Relaxed structures: P63/mmc Hf(10-10) on P4/mbm Nb3B2(100)

4 cells of Hf(10-10) on 3 of Nb3B2(100), with [1-210] along [010]; the film is strained by −1.8% and −2.7% in the plane and +1.9% along its normal. The learned potential PET-MAD placed the film on the substrate, for up to three pairs of terminations. DFT then relaxed up to 6 Å on each side of the interface, with the rest of the substrate held and the rest of the film rigid, and the same atoms of each slab alone.

The interface (B24Hf40Nb36), relaxed in r2SCAN+rVV10:
100
Lattice="0 6.195 0 -9.867 0 0 0 0 38.4" pbc="T T F"
Nb -6.579 0.138 6.661
Nb -3.29 0.138 6.661
Nb -0.001 0.138 6.661
B -6.578 2.314 7.479
B -3.289 2.314 7.479
B 0 2.314 7.479
Nb -8.221 4.157 7.736
Nb -4.932 4.157 7.736
Nb -1.643 4.157 7.736
Nb -8.222 1.044 8.62
Nb -4.933 1.044 8.62
Nb -1.644 1.044 8.62
B -6.579 5.496 9.001
B -3.29 5.496 9.001
B -0.001 5.496 9.001
Nb -6.578 3.108 9.69
Nb -3.289 3.108 9.69
Nb 0 3.108 9.69
B -6.578 0.637 10.378
B -3.289 0.637 10.378
B 0 0.637 10.378
Nb -8.222 5.087 10.8
Nb -4.933 5.087 10.8
Nb -1.644 5.087 10.8
Nb -8.222 1.992 11.7
Nb -4.933 1.992 11.7
Nb -1.644 1.992 11.7
B -6.578 3.752 12.134
B -3.289 3.752 12.134
B 0 3.752 12.134
Nb -6.578 0 12.788
Nb -3.289 0 12.788
Nb 0 0 12.788
B -3.289 2.447 13.44
B -9.864 2.454 13.456
B -6.581 2.454 13.457
Nb -8.223 4.228 13.916
Nb -4.933 4.205 13.911
Nb -1.645 4.205 13.91
Nb -4.944 1.098 14.746
Nb -1.634 1.098 14.745
Nb -8.223 1.151 14.775
B -3.29 5.503 15.229
B -6.562 5.554 15.252
B -0.017 5.554 15.252
Nb -9.866 3.108 15.929
Nb -6.58 3.107 15.93
Nb -3.289 3.069 15.906
B -3.289 0.611 16.409
B -6.561 0.706 16.56
B -0.018 0.707 16.56
Nb -8.223 5.257 16.924
Nb -4.917 5.094 17.029
Nb -1.663 5.094 17.029
Nb -4.78 1.806 17.734
Nb -1.796 1.809 17.734
Nb -8.223 2.099 17.934
B -9.642 4.051 18.163
B -6.806 4.055 18.164
B -3.29 3.589 18.434
Hf -6.218 0.112 19.305
Hf -0.362 0.112 19.304
Hf -5.58 3.374 19.87
Hf -1 3.377 19.872
Hf -3.291 5.393 20.002
Hf -8.224 4.433 20.273
Hf -3.29 1.974 20.553
Hf -8.225 1.518 20.831
Hf -5.721 5.121 22.265
Hf -0.863 5.122 22.265
Hf -5.75 1.886 22.48
Hf -0.833 1.885 22.48
Hf -3.292 3.533 23.221
Hf -8.225 3.433 23.327
Hf -3.292 0.417 23.379
Hf -8.225 0.304 23.475
Hf -5.758 0.359 25.169
Hf -0.825 0.359 25.169
Hf -5.758 3.456 25.169
Hf -0.825 3.456 25.169
Hf -8.226 1.908 26.199
Hf -3.292 1.908 26.199
Hf -8.226 5.006 26.199
Hf -3.292 5.006 26.199
Hf -5.759 1.909 27.96
Hf -0.826 1.909 27.96
Hf -5.759 5.007 27.96
Hf -0.826 5.007 27.96
Hf -8.223 0.359 29.028
Hf -3.29 0.359 29.028
Hf -8.223 3.457 29.028
Hf -3.29 3.457 29.028
Hf -5.753 0.356 30.769
Hf -0.82 0.356 30.769
Hf -5.753 3.453 30.769
Hf -0.82 3.453 30.769
Hf -8.219 1.905 31.756
Hf -3.286 1.905 31.756
Hf -8.219 5.003 31.756
Hf -3.286 5.003 31.756

The strained slab of P63/mmc Hf(10-10) alone (Hf40), relaxed in r2SCAN+rVV10:
40
Lattice="0 6.195 0 -9.867 0 0 0 0 25.6" pbc="T T F"
Hf -5.759 0.347 6.748
Hf -0.824 0.345 6.747
Hf -5.757 3.442 6.748
Hf -0.825 3.444 6.748
Hf -8.227 1.895 7.707
Hf -3.292 1.895 7.707
Hf -8.225 4.992 7.707
Hf -3.292 4.992 7.707
Hf -5.76 1.894 9.482
Hf -0.827 1.893 9.482
Hf -5.76 4.991 9.481
Hf -0.826 4.991 9.481
Hf -8.227 0.345 10.518
Hf -3.294 0.345 10.518
Hf -8.227 3.443 10.517
Hf -3.294 3.443 10.517
Hf -5.76 0.344 12.291
Hf -0.827 0.344 12.291
Hf -5.76 3.441 12.291
Hf -0.827 3.441 12.291
Hf -8.228 1.894 13.322
Hf -3.294 1.894 13.322
Hf -8.228 4.991 13.322
Hf -3.294 4.991 13.322
Hf -5.761 1.895 15.083
Hf -0.828 1.895 15.083
Hf -5.761 4.992 15.083
Hf -0.828 4.992 15.083
Hf -8.225 0.344 16.151
Hf -3.292 0.344 16.151
Hf -8.225 3.442 16.151
Hf -3.292 3.442 16.151
Hf -5.755 0.341 17.892
Hf -0.822 0.341 17.892
Hf -5.755 3.439 17.892
Hf -0.822 3.439 17.892
Hf -8.221 1.89 18.879
Hf -3.288 1.89 18.879
Hf -8.221 4.988 18.879
Hf -3.288 4.988 18.879

The interface (B24Hf40Nb36), relaxed in r2SCAN+rVV10:
100
Lattice="0 6.195 0 -9.867 0 0 0 0 38.4" pbc="T T F"
B -6.583 2.503 6.55
B -3.294 2.503 6.55
B -0.005 2.503 6.55
Nb -8.225 4.107 6.787
Nb -4.936 4.107 6.787
Nb -1.647 4.107 6.787
Nb -8.225 1.064 7.549
Nb -4.936 1.064 7.549
Nb -1.647 1.064 7.549
B -6.579 5.501 8.079
B -3.29 5.501 8.079
B -0.001 5.501 8.079
Nb -6.578 3.086 8.751
Nb -3.289 3.086 8.751
Nb 0 3.086 8.751
B -6.579 0.643 9.327
B -3.29 0.643 9.327
B -0.001 0.643 9.327
Nb -8.222 5.101 9.827
Nb -4.933 5.101 9.827
Nb -1.644 5.101 9.827
Nb -8.222 1.97 10.683
Nb -4.933 1.97 10.683
Nb -1.644 1.97 10.683
B -6.577 3.756 11.171
B -3.288 3.756 11.171
B 0.001 3.756 11.171
Nb -6.578 0 11.791
Nb -3.289 0 11.791
Nb 0 0 11.791
B -6.578 2.443 12.445
B -3.289 2.443 12.445
B 0 2.443 12.445
Nb -8.219 4.204 12.91
Nb -4.937 4.204 12.91
Nb -1.644 4.196 12.903
Nb -8.216 1.102 13.771
Nb -4.939 1.101 13.771
Nb -1.644 1.088 13.754
B -9.851 5.535 14.234
B -3.305 5.535 14.234
B -6.578 5.543 14.263
Nb -9.85 3.078 14.894
Nb -6.578 3.091 14.922
Nb -3.306 3.078 14.894
B -9.853 0.649 15.54
B -3.303 0.649 15.54
B -6.578 0.684 15.583
Nb -8.214 5.124 16.011
Nb -4.942 5.124 16.011
Nb -1.644 5.077 15.95
Nb -1.644 1.944 16.726
Nb -8.246 2.019 16.855
Nb -4.909 2.019 16.855
B -3.274 3.804 17.265
B -0.014 3.805 17.265
B -6.578 3.927 17.286
Nb -3.103 6.116 17.995
Nb -0.184 6.116 17.996
Nb -6.577 0.147 18.108
Hf -1.643 3.413 19.203
Hf -8.398 4.324 19.19
Hf -4.756 4.324 19.19
Hf -8.848 1.38 19.794
Hf -4.304 1.381 19.792
Hf -1.643 0.018 20.736
Hf -6.577 2.794 21.005
Hf -6.576 5.93 20.97
Hf -9.323 3.065 22.142
Hf -3.83 3.064 22.142
Hf -9.037 6.068 22.539
Hf -4.115 6.068 22.539
Hf -1.643 1.439 23.496
Hf -1.643 4.587 23.503
Hf -6.576 1.425 23.592
Hf -6.576 4.402 23.574
Hf -9.043 1.418 25.298
Hf -4.109 1.418 25.298
Hf -9.043 4.515 25.298
Hf -4.109 4.515 25.298
Hf -6.577 2.967 26.329
Hf -1.643 2.967 26.329
Hf -6.577 6.065 26.329
Hf -1.643 6.065 26.329
Hf -9.044 2.969 28.09
Hf -4.11 2.969 28.09
Hf -9.044 6.066 28.09
Hf -4.11 6.066 28.09
Hf -6.574 1.418 29.158
Hf -1.641 1.418 29.158
Hf -6.574 4.516 29.158
Hf -1.641 4.516 29.158
Hf -9.038 1.415 30.898
Hf -4.104 1.415 30.898
Hf -9.038 4.513 30.898
Hf -4.104 4.513 30.898
Hf -6.57 2.964 31.886
Hf -1.637 2.964 31.886
Hf -6.57 6.062 31.886
Hf -1.637 6.062 31.886

The interface (B24Hf40Nb36), relaxed in r2SCAN+rVV10:
100
Lattice="0 6.195 0 -9.867 0 0 0 0 38.4" pbc="T T F"
Nb -8.223 0.939 6.671
Nb -4.934 0.939 6.671
Nb -1.645 0.939 6.671
B -6.579 5.634 7.164
B -3.29 5.634 7.164
B -0.001 5.634 7.164
Nb -6.577 3.101 7.484
Nb -3.288 3.101 7.484
Nb 0.001 3.101 7.484
B -6.579 0.735 8.348
B -3.29 0.735 8.348
B -0.001 0.735 8.348
Nb -8.222 5.103 8.764
Nb -4.933 5.103 8.764
Nb -1.644 5.103 8.764
Nb -8.221 2.001 9.609
Nb -4.932 2.001 9.609
Nb -1.643 2.001 9.609
B -6.578 3.747 10.052
B -3.289 3.747 10.052
B 0 3.747 10.052
Nb -6.578 0.007 10.723
Nb -3.289 0.007 10.723
Nb 0 0.007 10.723
B -6.578 2.443 11.362
B -3.289 2.443 11.362
B 0 2.443 11.362
Nb -8.223 4.204 11.813
Nb -4.934 4.204 11.813
Nb -1.645 4.204 11.813
Nb -8.223 1.107 12.698
Nb -4.934 1.107 12.698
Nb -1.645 1.107 12.698
B -6.579 5.544 13.162
B -3.288 5.544 13.162
B 0 5.54 13.167
Nb -6.577 3.103 13.794
Nb -3.289 3.103 13.794
Nb 0 3.099 13.806
B -6.582 0.645 14.466
B -3.285 0.645 14.466
B 0 0.641 14.479
Nb -8.222 5.106 14.919
Nb -4.933 5.101 14.917
Nb -1.644 5.105 14.918
Nb -8.226 1.974 15.777
Nb -4.934 1.975 15.751
Nb -1.64 1.973 15.777
B -6.573 3.775 16.221
B -3.293 3.774 16.221
B 0.001 3.783 16.24
Nb -9.866 0.013 17.007
Nb -6.586 6.19 16.962
Nb -3.281 6.189 16.961
B -6.564 2.453 17.414
B -3.303 2.453 17.414
B 0.001 2.442 17.497
Nb -8.258 4.147 17.905
Nb -4.934 4.098 17.946
Nb -1.606 4.145 17.906
Hf -4.933 1.242 18.888
Hf -8.091 1.476 19.025
Hf -1.777 1.466 19.018
Hf -6.768 5.086 20.2
Hf -3.095 5.064 20.2
Hf -0.003 5.879 20.578
Hf -0.025 2.914 20.994
Hf -4.946 2.832 21.32
Hf -7.444 0.982 22.272
Hf -2.446 0.983 22.267
Hf -7.491 3.887 22.785
Hf -2.409 3.886 22.798
Hf -4.949 5.452 23.326
Hf -0.013 5.459 23.693
Hf -0.013 2.279 23.814
Hf -4.947 2.326 23.922
Hf -7.414 2.292 25.484
Hf -2.48 2.292 25.484
Hf -7.414 5.389 25.484
Hf -2.48 5.389 25.484
Hf -4.947 0.744 26.515
Hf -0.014 0.744 26.515
Hf -4.947 3.841 26.515
Hf -0.014 3.841 26.515
Hf -7.415 0.745 28.276
Hf -2.481 0.745 28.276
Hf -7.415 3.842 28.276
Hf -2.481 3.842 28.276
Hf -4.945 2.292 29.343
Hf -0.012 2.292 29.343
Hf -4.945 5.39 29.343
Hf -0.012 5.39 29.343
Hf -7.409 2.289 31.084
Hf -2.475 2.289 31.084
Hf -7.409 5.386 31.084
Hf -2.475 5.386 31.084
Hf -4.941 0.741 32.072
Hf -0.007 0.741 32.072
Hf -4.941 3.838 32.072
Hf -0.007 3.838 32.072
